Relaxed structures from a DFT study of interstitial C near the interface of SiO2 on the polar faces of 4H-SiC

They can include metastable forms and reference structures, such as a clean host or a free molecule. Learned potentials proposed many of the starting structures, and made any amorphous part.

A periodic cell (C92H8O63Si120, charge -1, net moment 1 μB), relaxed in r2SCAN:
283
Lattice="11.0972 0 0 -0.4268 11.089 0 -0.8096 0.6209 25.9901" pbc="T T T"
C 4.062 4.621 0.492
C 4.93 1.62 0.624
C 3.17 7.61 0.607
C 10.849 0.094 0.74
C 7.961 1.024 0.713
C 1.884 2.367 0.736
C 0.971 5.286 0.711
C 6.161 6.846 0.676
C 8.276 9.01 0.68
C 2.315 10.544 0.733
C 10.013 3.036 0.764
C 7.034 3.875 0.753
C 9.182 6.051 0.797
C 0.179 8.271 0.779
C 5.304 9.799 0.759
Si 3.624 2.883 1.218
Si 2.753 5.839 1.157
Si 6.597 2.16 1.325
Si 5.741 5.115 1.279
Si 7.854 7.305 1.339
Si 4.88 8.067 1.312
Si 1.89 8.801 1.32
Si 7.034 10.303 1.253
Si 4.033 11.026 1.34
Si 1.457 0.645 1.36
Si 0.604 3.562 1.367
Si 8.737 4.303 1.374
Si -0.227 6.569 1.421
Si 9.982 9.483 1.362
Si 9.633 1.348 1.476
C 3.619 2.884 3.137
C 2.75 5.828 3.104
C 1.465 0.652 3.236
C 6.598 2.135 3.206
C 0.616 3.592 3.241
C 8.736 4.343 3.243
C 5.732 5.096 3.173
C 7.875 7.303 3.22
C 4.883 8.049 3.189
C 1.897 8.786 3.202
C 9.999 9.505 3.243
C 7.037 10.293 3.169
C 4.034 11.016 3.213
C 9.605 1.37 3.307
C -0.224 6.555 3.272
Si 6.174 0.412 3.836
Si 3.182 1.163 3.833
Si 5.311 3.372 3.82
Si 2.336 4.111 3.802
Si 7.439 5.578 3.847
Si 4.45 6.321 3.81
Si 1.494 7.054 3.837
Si 6.591 8.555 3.827
Si 3.603 9.275 3.828
Si 0.21 1.879 3.911
Si 8.305 2.617 3.869
Si 10.446 4.827 3.883
Si 9.581 7.789 3.881
Si 0.619 10.011 3.868
Si 8.726 10.736 3.889
C 6.172 0.401 5.717
C 3.184 1.157 5.725
C 8.311 2.62 5.738
C 5.317 3.368 5.708
C 2.336 4.114 5.703
C 7.444 5.581 5.738
C 4.456 6.318 5.713
C 1.49 7.053 5.73
C 6.589 8.552 5.727
C 3.6 9.254 5.7
C 0.201 1.882 5.786
C 10.445 4.833 5.76
C 9.585 7.794 5.762
C 0.623 10.017 5.762
C 8.724 10.743 5.769
Si 6.6 2.132 6.339
Si 4.027 10.968 6.314
Si 1.489 0.659 6.402
Si 9.577 1.385 6.393
Si 3.611 2.89 6.353
Si 0.645 3.612 6.386
Si 8.732 4.344 6.372
Si 5.73 5.087 6.361
Si 2.761 5.824 6.375
Si -0.217 6.561 6.369
Si 7.864 7.315 6.364
Si 4.881 8.042 6.361
Si 1.906 8.776 6.376
Si 10.011 9.522 6.398
Si 7.011 10.271 6.394
C 4.012 10.914 8.147
C 6.588 2.132 8.194
C 3.627 2.887 8.228
C 8.737 4.345 8.247
C 5.732 5.093 8.249
C -0.215 6.567 8.243
C 7.863 7.325 8.241
C 1.485 0.668 8.295
C 9.564 1.385 8.27
C 0.661 3.609 8.268
C 2.759 5.824 8.272
C 4.886 8.034 8.254
C 1.898 8.773 8.263
C 10.011 9.532 8.281
C 7.01 10.28 8.289
Si 4.87 1.538 8.741
Si 6.995 3.833 8.844
Si 9.162 6.102 8.833
Si 7.828 0.931 8.943
Si 1.966 2.389 8.949
Si 10.049 3.098 8.861
Si 4.036 4.587 8.921
Si 1.056 5.333 8.913
Si 6.163 6.811 8.893
Si 3.184 7.551 8.912
Si 0.194 8.288 8.899
Si 8.292 9.048 8.907
Si 5.3 9.768 8.904
Si 2.336 10.507 8.896
Si -0.663 11.269 8.915
C 4.801 1.178 10.417
C 10.064 3.101 10.729
C 7.041 3.882 10.702
C 9.171 6.13 10.687
C 4.019 4.682 10.843
C 1.048 5.348 10.829
C 6.179 6.799 10.793
C 3.177 7.574 10.825
C 0.17 8.28 10.791
C 8.292 9.058 10.803
C 5.325 9.672 10.816
C 2.263 10.446 10.792
C -0.658 11.284 10.81
C 7.861 0.951 10.876
C 1.948 2.426 10.876
Si 8.763 4.377 11.135
Si 1.501 0.673 11.417
C 4.993 2.13 11.439
Si 5.779 5.082 11.408
Si -0.26 6.566 11.406
Si 7.882 7.306 11.394
Si 1.86 8.771 11.425
Si 10.012 9.55 11.401
Si 6.995 10.285 11.447
Si 3.986 10.837 11.394
Si 9.599 1.431 11.477
Si 0.613 3.628 11.48
Si 2.746 5.88 11.472
Si 4.908 8.004 11.467
Si 6.75 2.284 11.647
Si 3.526 3.083 11.707
C 8.756 4.346 12.869
C 1.494 0.69 13.281
C 5.821 5.085 13.308
C -0.277 6.558 13.311
C 7.905 7.285 13.295
C 1.876 8.811 13.305
C 10.02 9.573 13.276
C 7.023 10.288 13.343
C 0.567 3.651 13.441
C 2.77 5.884 13.396
C 4.919 8.055 13.417
C 4.034 11.004 13.357
C 9.614 1.466 13.465
C 6.718 2.214 13.578
C 3.539 3.004 13.655
Si 7.653 5.456 13.827
Si 10.216 4.829 13.881
Si 4.546 6.31 13.946
Si 1.419 7.103 13.924
Si 9.599 7.832 13.859
Si 0.621 10.061 13.897
Si 8.734 10.793 13.944
Si 6.18 0.44 13.985
Si 3.179 1.164 13.978
Si 0.249 1.891 14.007
Si 8.419 2.911 13.996
Si 6.66 8.536 13.97
Si 3.562 9.236 14.025
Si 5.369 3.436 14.06
Si 2.212 4.245 14.141
C 8.785 4.479 15.2
H 1.245 7.189 15.37
O 9.536 7.961 15.495
O 2.988 0.966 15.613
O 4.76 6.198 15.586
O 6.981 8.567 15.611
O 0.651 10.219 15.552
O 8.725 10.53 15.582
O 5.571 11.461 15.607
O 0.467 1.685 15.675
O 5.551 3.683 15.691
O 1.869 4.58 15.736
O 3.329 8.965 15.653
Si 8.477 9.017 16.14
Si 1.543 0.545 16.231
H 8.783 4.554 16.284
Si 5.157 4.972 16.576
Si 6.203 0.741 17.147
H 10.408 1.782 17.092
Si 3.086 8.285 17.116
Si 2.353 5.193 17.155
O 2.419 6.805 17.158
O 7.434 1.779 17.295
O 3.834 4.606 17.434
O 6.222 5.369 17.724
O 8.732 8.962 17.714
O 1.637 0.447 17.841
O 4.876 1.461 17.762
O 4.552 8.197 17.784
O 10.006 1.568 17.948
O 6.085 10.425 17.91
O 2.123 9.163 18.081
Si 8.582 2.161 18.368
O 1.479 4.635 18.401
O 8.669 3.783 18.526
O 8.919 6.484 18.709
Si 5.568 9.082 18.656
Si 8.372 7.995 18.949
Si 1.474 10.361 18.95
O 6.764 8.086 19.093
Si 4.548 2.229 19.153
O 2.985 2.616 19.284
Si 5.856 5.067 19.309
O 5.477 3.502 19.419
Si 8.674 5.081 19.496
O 0.057 10.024 19.644
Si 1.878 3.712 19.683
O 8.145 1.448 19.76
H 4.803 5.934 19.83
O 4.808 9.563 19.986
O 0.526 2.992 20.219
O 7.213 5.241 20.18
O 2.478 10.711 20.197
O 4.959 1.181 20.308
O 9.049 8.587 20.28
O 9.793 4.869 20.637
Si 4.037 10.784 20.682
Si 10.088 9.698 20.812
O 2.44 4.634 20.923
Si 8.655 1.167 21.261
Si -0.531 3.605 21.298
O 9.247 10.993 21.3
O 9.499 2.481 21.717
O 1.044 6.696 21.749
O -0.231 9.032 22.069
O 7.341 0.928 22.196
Si 1.637 5.249 22.195
O 4.507 10.674 22.229
O 0.385 4.227 22.507
Si 0.186 7.64 22.75
Si 5.62 11.523 23.064
O 9.955 6.798 23.19
O 2.51 5.522 23.528
O 5.227 1.578 23.826
O 1.133 7.915 24.038
O 8.834 4.449 24.08
O 4.082 3.692 24.197
O 3.934 8.167 24.248
O 2.622 1.565 24.341
O 9.773 2.022 24.298
O 5.076 5.976 24.291
O 6.672 8.238 24.253
O 2.388 10.102 24.313
O 8.706 10.365 24.31
O 6.162 10.645 24.293
O -0.001 11.223 24.309
Si 9.585 5.87 24.457
Si 3.673 5.169 24.605
Si 4.067 2.199 24.736
Si 5.321 7.499 24.802
Si 2.441 8.548 24.753
Si 7.316 9.658 24.82
Si 1.498 11.304 24.885
Si 9.633 11.613 24.869
Si 8.803 3.11 25.029
O 7.454 2.123 25.302
O -0.098 5.66 25.268
O 8.537 6.751 25.335
H 0.991 2.999 25.631
H 6.259 4.488 25.649
H -0.659 8.843 25.675
H 4.464 10.43 25.657

A periodic cell (C92H8O63Si120, charge -1, net moment 1 μB), relaxed in r2SCAN:
283
Lattice="11.0972 0 0 -0.4268 11.089 0 -0.8096 0.6209 25.9901" pbc="T T T"
C 4.048 4.645 0.499
C 4.917 1.643 0.636
C 3.159 7.636 0.621
C 7.942 1.054 0.716
C 1.87 2.393 0.744
C 0.959 5.316 0.71
C 6.145 6.873 0.694
C 8.264 9.039 0.694
C 2.303 10.572 0.748
C 10.836 0.124 0.751
C 9.997 3.066 0.765
C 7.017 3.901 0.766
C 9.17 6.079 0.8
C 0.171 8.303 0.79
C 5.289 9.825 0.774
Si 3.61 2.906 1.228
Si 2.74 5.864 1.166
Si 6.579 2.185 1.339
Si 5.724 5.14 1.292
Si 7.842 7.332 1.347
Si 4.865 8.095 1.331
Si 1.883 8.829 1.338
Si 7.018 10.332 1.263
Si 1.444 0.673 1.373
Si 0.59 3.596 1.364
Si 8.721 4.33 1.378
Si -0.238 6.599 1.423
Si 9.971 9.512 1.371
Si 4.02 11.051 1.357
Si 9.612 1.377 1.475
C 2.736 5.852 3.117
C 6.572 2.16 3.222
C 3.601 2.905 3.152
C 0.599 3.633 3.233
C 8.717 4.37 3.247
C 5.712 5.12 3.188
C 7.863 7.33 3.225
C 4.867 8.079 3.211
C 1.894 8.815 3.223
C 9.988 9.535 3.248
C 7.02 10.322 3.182
C 4.02 11.042 3.233
C 1.447 0.684 3.251
C 9.572 1.402 3.301
C -0.236 6.589 3.274
Si 5.289 3.394 3.84
Si 2.321 4.133 3.814
Si 4.434 6.348 3.823
Si 1.483 7.081 3.849
Si 6.58 8.581 3.835
Si 6.157 0.438 3.859
Si 3.17 1.184 3.856
Si 0.174 1.926 3.886
Si 8.273 2.648 3.879
Si 10.425 4.864 3.881
Si 7.422 5.606 3.851
Si 9.569 7.819 3.885
Si 3.596 9.312 3.865
Si 0.608 10.034 3.877
Si 8.713 10.766 3.89
C 6.158 0.421 5.749
C 0.141 1.949 5.732
C 5.285 3.385 5.736
C 2.32 4.127 5.722
C 7.422 5.609 5.738
C 4.441 6.344 5.725
C 1.484 7.08 5.742
C 6.583 8.573 5.732
C 3.168 1.166 5.76
C 8.258 2.654 5.753
C 10.415 4.881 5.754
C 9.574 7.828 5.762
C 3.607 9.299 5.756
C 0.621 10.036 5.771
C 8.717 10.773 5.767
Si 1.415 0.721 6.332
Si 9.537 1.426 6.375
Si 6.554 2.145 6.383
Si 3.585 2.888 6.391
Si 0.605 3.662 6.373
Si 8.705 4.378 6.371
Si 5.713 5.11 6.363
Si 2.75 5.839 6.384
Si -0.229 6.603 6.377
Si 7.859 7.337 6.365
Si 4.884 8.062 6.38
Si 1.916 8.8 6.403
Si 10.009 9.552 6.402
Si 7.015 10.285 6.397
Si 4.031 11.012 6.404
C 1.133 0.985 8.113
C 9.453 1.447 8.239
C 0.585 3.74 8.243
C 8.704 4.381 8.245
C 5.716 5.099 8.245
C 7.87 7.339 8.239
C 6.521 2.129 8.264
C 3.574 2.855 8.282
C 2.765 5.799 8.278
C -0.22 6.636 8.251
C 4.91 8.037 8.276
C 1.966 8.702 8.283
C 10.036 9.569 8.278
C 7.056 10.271 8.284
C 4.137 10.96 8.289
Si 10.008 3.135 8.847
Si 6.975 3.85 8.844
Si 9.166 6.128 8.834
Si 10.721 0.25 8.9
Si 7.815 0.933 8.92
Si 1.831 2.514 8.928
Si 4.028 4.569 8.925
Si 1.032 5.398 8.917
Si 6.181 6.811 8.9
Si 3.223 7.485 8.932
Si 0.23 8.341 8.925
Si 8.332 9.047 8.911
Si 5.391 9.747 8.937
Si 4.838 1.614 8.962
Si 2.632 10.237 9.104
C 1.843 0.363 9.167
C 10.049 3.096 10.712
C 6.989 3.83 10.697
C 9.176 6.112 10.684
C 7.865 0.915 10.831
C 1.896 2.476 10.833
C 4.057 4.573 10.831
C 1.054 5.354 10.829
C 6.192 6.801 10.797
C 3.233 7.49 10.842
C 0.232 8.301 10.816
C 8.331 9.024 10.804
C 5.384 9.741 10.845
C -0.728 11.279 10.788
C 4.87 1.607 10.892
C 2.524 10.325 10.981
Si 1.554 0.606 11.108
Si 8.736 4.347 11.114
Si 5.781 5.069 11.403
Si -0.244 6.567 11.413
Si 7.902 7.287 11.402
Si 10.039 9.552 11.402
Si 9.582 1.424 11.462
Si 6.597 2.143 11.462
Si 3.59 2.874 11.505
Si 0.601 3.63 11.474
Si 2.781 5.794 11.473
Si 4.931 8.027 11.481
Si 1.955 8.703 11.51
Si 7.066 10.26 11.456
Si 4.112 10.935 11.566
C 8.746 4.327 12.84
C 1.508 0.646 13.179
C 5.826 5.058 13.288
C -0.276 6.517 13.319
C 7.918 7.258 13.303
C 10.038 9.547 13.273
C 7.052 10.263 13.349
C 9.595 1.444 13.435
C 6.632 2.158 13.401
C 0.57 3.615 13.425
C 2.795 5.822 13.386
C 4.939 8.028 13.432
C 1.894 8.73 13.37
C 3.594 2.893 13.467
C 4.072 10.953 13.468
Si 7.646 5.424 13.816
Si 3.162 1.111 13.935
Si 0.266 1.831 13.945
Si 8.37 2.863 13.894
Si 10.204 4.775 13.869
Si 4.565 6.271 13.942
Si 9.617 7.809 13.862
Si 0.651 10.044 13.861
Si 8.76 10.768 13.939
Si 6.204 0.41 14.002
Si 5.353 3.385 13.972
Si 1.427 7.023 13.951
Si 6.683 8.512 13.982
Si 2.26 4.157 14.055
Si 3.578 9.188 14.07
C 8.724 4.394 15.165
H 1.252 7.035 15.398
O 9.556 7.942 15.498
O 0.693 10.196 15.523
O 6.127 0.416 15.622
O 2.974 1.014 15.582
O 0.442 1.635 15.63
O 5.515 3.594 15.612
O 4.8 6.136 15.58
O 7.007 8.559 15.622
O 8.76 10.518 15.579
O 2.026 4.439 15.685
O 3.362 8.916 15.696
Si 8.508 9.008 16.141
Si 1.548 0.531 16.198
H 8.704 4.435 16.251
Si 5.199 4.882 16.536
H 10.403 1.72 17.061
Si 2.421 5.099 17.115
O 2.47 6.717 17.14
Si 3.096 8.218 17.143
Si 6.241 0.746 17.175
O 7.455 1.797 17.349
O 3.902 4.539 17.446
O 6.295 5.251 17.666
O 8.77 8.964 17.715
O 4.895 1.457 17.759
O 4.554 8.162 17.832
O 1.246 11.49 17.809
O 10.037 1.534 17.94
O 6.085 10.41 17.919
O 2.095 9.076 18.09
O 1.513 4.552 18.343
Si 8.634 2.157 18.388
O 8.757 3.777 18.532
O 8.971 6.487 18.714
Si 5.591 9.058 18.668
Si 8.409 7.993 18.948
Si 1.49 10.323 18.93
O 6.799 8.062 19.07
Si 4.57 2.207 19.162
O 3.006 2.583 19.319
Si 5.898 5.027 19.261
O 5.5 3.475 19.45
Si 8.721 5.081 19.492
Si 1.891 3.687 19.671
H 4.853 5.93 19.732
O 0.074 10.038 19.651
O 8.189 1.455 19.781
O 4.866 9.53 20.022
O 7.245 5.226 20.143
O 0.534 2.986 20.22
O 2.519 10.668 20.162
O 4.995 1.146 20.298
O 9.066 8.597 20.284
O 9.817 4.876 20.657
Si 4.066 10.754 20.68
Si -0.991 9.708 20.818
O 2.435 4.65 20.891
Si 8.675 1.172 21.287
Si -0.511 3.605 21.308
O 9.263 10.995 21.326
O 9.52 2.485 21.743
O 1.047 6.704 21.75
O -0.212 9.043 22.075
O 7.348 0.936 22.209
Si 1.65 5.256 22.18
O 4.51 10.672 22.239
O 0.413 4.224 22.511
Si 0.193 7.647 22.753
Si 5.616 11.536 23.068
O 9.955 6.815 23.189
O 2.528 5.532 23.511
O 5.21 1.589 23.82
O 1.137 7.919 24.046
O 8.823 4.476 24.081
O 4.095 3.713 24.218
O 9.751 2.045 24.312
O 5.073 6.003 24.307
O 3.926 8.194 24.264
O 6.663 8.264 24.271
O 2.37 10.124 24.326
O 8.698 10.388 24.325
O 6.153 10.673 24.311
O -0.012 11.255 24.322
O 2.613 1.591 24.354
Si 9.578 5.894 24.459
Si 3.672 5.189 24.61
Si 4.064 2.216 24.745
Si 5.311 7.526 24.819
Si 2.431 8.57 24.766
Si 7.306 9.684 24.835
Si 1.487 11.33 24.898
Si 9.621 11.639 24.882
Si 8.782 3.139 25.032
O 7.424 2.162 25.305
O -0.104 5.686 25.267
O 8.533 6.777 25.339
H 0.982 3.021 25.639
H 6.237 4.509 25.662
H -0.657 8.88 25.685
H 4.445 10.454 25.672

A periodic cell (C92H8O63Si120, charge -1, net moment 1 μB), relaxed in r2SCAN:
283
Lattice="11.0972 0 0 -0.4268 11.089 0 -0.8096 0.6209 25.9901" pbc="T T T"
C 4.064 4.609 0.5
C 4.93 1.61 0.628
C 3.172 7.597 0.608
C 10.85 0.084 0.739
C 7.962 1.014 0.713
C 1.887 2.356 0.737
C 0.973 5.276 0.708
C 6.159 6.836 0.681
C 8.274 9 0.677
C 2.317 10.532 0.734
C 10.015 3.026 0.764
C 7.034 3.863 0.757
C 9.183 6.04 0.795
C 0.181 8.261 0.778
C 5.304 9.788 0.76
Si 3.626 2.872 1.223
Si 2.755 5.827 1.158
Si 6.597 2.148 1.329
Si 5.742 5.104 1.284
Si 7.854 7.294 1.336
Si 4.879 8.057 1.316
Si 1.894 8.789 1.321
Si 7.033 10.293 1.253
Si 4.034 11.014 1.341
Si 1.459 0.634 1.358
Si 0.607 3.553 1.365
Si 8.738 4.291 1.373
Si -0.226 6.558 1.418
Si 9.982 9.471 1.355
Si 9.633 1.337 1.474
C 3.62 2.87 3.143
C 2.751 5.814 3.106
C 1.467 0.638 3.234
C 6.596 2.122 3.212
C 0.619 3.581 3.24
C 8.735 4.328 3.242
C 5.73 5.084 3.179
C 7.874 7.29 3.216
C 4.879 8.04 3.195
C 1.904 8.772 3.205
C 9.997 9.491 3.233
C 7.034 10.282 3.17
C 4.035 11.005 3.216
C 9.602 1.358 3.305
C -0.223 6.542 3.268
Si 6.171 0.399 3.842
Si 3.184 1.148 3.836
Si 5.311 3.358 3.827
Si 2.34 4.097 3.806
Si 7.438 5.565 3.847
Si 4.449 6.311 3.813
Si 1.496 7.039 3.836
Si 6.591 8.542 3.824
Si 3.605 9.273 3.843
Si 0.209 1.866 3.901
Si 8.3 2.604 3.873
Si 10.444 4.815 3.877
Si 9.581 7.775 3.874
Si 0.617 9.992 3.856
Si 8.726 10.722 3.883
C 6.169 0.387 5.729
C 3.183 1.142 5.73
C 8.301 2.603 5.748
C 5.316 3.353 5.721
C 2.343 4.096 5.712
C 7.44 5.565 5.737
C 4.454 6.31 5.715
C 1.493 7.034 5.727
C 6.588 8.536 5.721
C 3.604 9.263 5.728
C 0.618 9.989 5.74
C 0.2 1.866 5.77
C 10.44 4.819 5.751
C 9.583 7.776 5.753
C 8.723 10.726 5.761
Si 1.479 0.626 6.371
Si 9.58 1.367 6.38
Si 6.591 2.11 6.358
Si 3.616 2.866 6.367
Si 0.638 3.599 6.366
Si 8.729 4.329 6.371
Si 5.726 5.08 6.363
Si 2.765 5.809 6.381
Si -0.217 6.546 6.363
Si 7.863 7.298 6.359
Si 4.882 8.035 6.364
Si 1.904 8.758 6.368
Si 10.009 9.501 6.387
Si 7.013 10.251 6.388
Si 4.032 10.984 6.36
C 1.474 0.62 8.238
C 6.587 2.104 8.229
C 0.649 3.6 8.237
C 8.733 4.328 8.248
C 5.72 5.083 8.248
C -0.213 6.549 8.234
C 7.86 7.307 8.231
C 1.9 8.752 8.248
C 4.024 10.972 8.232
C 9.578 1.367 8.25
C 3.62 2.859 8.256
C 2.765 5.806 8.28
C 4.884 8.033 8.256
C 10.008 9.505 8.266
C 7.01 10.258 8.274
Si 6.989 3.833 8.843
Si 9.163 6.089 8.828
Si 7.867 0.9 8.912
Si 4.884 1.6 8.871
Si 1.916 2.347 8.856
Si 10.056 3.079 8.861
Si 1.058 5.318 8.912
Si 6.162 6.806 8.895
Si 3.185 7.538 8.917
Si 0.193 8.27 8.895
Si 8.292 9.026 8.9
Si 5.3 9.757 8.923
Si 2.322 10.476 8.883
Si -0.665 11.237 8.904
Si 4.031 4.569 8.956
C 4.846 1.548 10.725
C 1.971 2.263 10.703
C 10.118 3.08 10.724
C 6.99 3.845 10.695
C 9.163 6.105 10.675
C 7.844 0.933 10.822
C 1.063 5.344 10.816
C 6.182 6.831 10.792
C 3.186 7.578 10.822
C 0.178 8.269 10.786
C 8.287 9.041 10.791
C 5.295 9.757 10.819
C 2.295 10.442 10.751
C -0.682 11.245 10.791
C 4.072 4.716 10.869
Si 8.762 4.331 11.107
Si 1.504 0.624 11.397
Si 9.589 1.417 11.445
C 3.442 1.856 11.381
Si 6.525 2.17 11.436
Si 5.804 5.114 11.423
Si -0.26 6.543 11.404
Si 7.887 7.301 11.389
Si 1.88 8.779 11.409
Si 10.003 9.532 11.392
Si 6.992 10.278 11.43
Si 0.747 3.605 11.495
Si 2.746 5.891 11.49
Si 4.901 8.06 11.461
Si 3.95 11.005 11.462
Si 3.404 3.445 12.047
C 8.741 4.348 12.831
C 1.453 0.701 13.257
C 5.827 5.114 13.316
C -0.284 6.542 13.313
C 7.904 7.288 13.287
C 1.869 8.827 13.288
C 10.01 9.566 13.265
C 7.013 10.295 13.325
C 9.57 1.461 13.429
C 6.577 2.203 13.395
C 2.768 5.916 13.426
C 4.914 8.077 13.408
C 4.021 10.998 13.39
C 0.567 3.637 13.458
Si 7.648 5.459 13.812
Si 3.167 1.206 13.892
Si 8.344 2.887 13.874
C 3.598 3.091 13.89
Si 10.196 4.795 13.865
Si 1.407 7.126 13.928
Si 9.595 7.827 13.853
Si 0.608 10.072 13.884
Si 8.72 10.788 13.923
Si 6.151 0.441 13.956
Si 0.213 1.884 13.997
Si 4.551 6.339 13.955
Si 6.656 8.545 13.959
Si 3.553 9.254 14.023
Si 5.397 3.475 14.119
Si 2.184 4.285 14.204
C 8.72 4.422 15.153
H 1.227 7.24 15.373
O 9.528 7.958 15.489
O 0.64 10.212 15.538
O 6.057 0.454 15.583
O 2.961 0.972 15.554
O 4.784 6.219 15.59
O 6.978 8.58 15.6
O 3.326 8.976 15.65
O 8.723 10.535 15.563
O 0.428 1.667 15.66
O 5.739 3.742 15.723
O 1.758 4.649 15.771
Si 8.476 9.024 16.127
Si 1.542 0.549 16.198
H 8.693 4.462 16.239
Si 5.191 4.997 16.582
Si 6.222 0.783 17.135
H 10.416 1.789 17.093
Si 3.095 8.307 17.116
Si 2.355 5.212 17.164
O 2.453 6.82 17.171
O 7.46 1.804 17.309
O 3.83 4.565 17.349
O 4.892 1.505 17.743
O 8.735 8.978 17.701
O 1.642 0.458 17.813
O 6.19 5.444 17.769
O 4.564 8.229 17.778
O 6.085 10.456 17.887
O 10.033 1.614 17.967
O 2.128 9.176 18.084
Si 8.601 2.187 18.382
O 1.518 4.677 18.444
O 8.661 3.81 18.546
Si 5.577 9.117 18.645
O 8.915 6.507 18.723
Si 8.377 8.022 18.946
Si 1.481 10.389 18.934
Si 4.558 2.258 19.14
O 6.771 8.124 19.095
O 2.991 2.627 19.288
Si 5.848 5.108 19.345
O 5.469 3.541 19.421
Si 8.67 5.107 19.514
O 0.07 10.056 19.646
Si 1.895 3.725 19.705
O 8.164 1.462 19.769
H 4.789 5.957 19.887
O 4.819 9.595 19.977
O 0.533 3.017 20.23
O 7.212 5.272 20.207
O 2.489 10.75 20.178
O 4.982 1.208 20.29
O 9.058 8.619 20.271
O 9.794 4.891 20.651
Si 4.045 10.817 20.666
Si -0.994 9.72 20.811
O 2.462 4.625 20.961
Si 8.669 1.182 21.271
Si -0.528 3.626 21.306
O 9.266 11.012 21.318
O 9.505 2.5 21.728
O 1.054 6.698 21.755
O -0.223 9.035 22.064
O 7.351 0.939 22.204
Si 1.643 5.253 22.213
O 4.504 10.704 22.218
O 0.385 4.239 22.522
Si 0.187 7.643 22.747
Si 5.625 11.531 23.062
O 9.957 6.799 23.19
O 2.506 5.533 23.552
O 5.239 1.58 23.84
O 1.127 7.917 24.042
O 8.838 4.442 24.08
O 4.068 3.684 24.199
O 3.935 8.153 24.249
O 2.625 1.553 24.343
O 9.777 2.012 24.299
O 5.079 5.962 24.3
O 6.672 8.226 24.256
O 2.397 10.092 24.317
O 8.706 10.356 24.311
O 6.159 10.633 24.281
O 0.002 11.21 24.311
Si 9.59 5.863 24.453
Si 3.673 5.161 24.616
Si 4.068 2.191 24.74
Si 5.321 7.487 24.806
Si 2.442 8.537 24.753
Si 7.313 9.65 24.816
Si 1.501 11.291 24.885
Si 9.635 11.602 24.867
Si 8.806 3.101 25.028
O 7.458 2.113 25.303
O -0.095 5.651 25.265
O 8.54 6.741 25.334
H 0.998 2.99 25.632
H 6.256 4.475 25.653
H -0.649 8.833 25.674
H 4.463 10.418 25.658
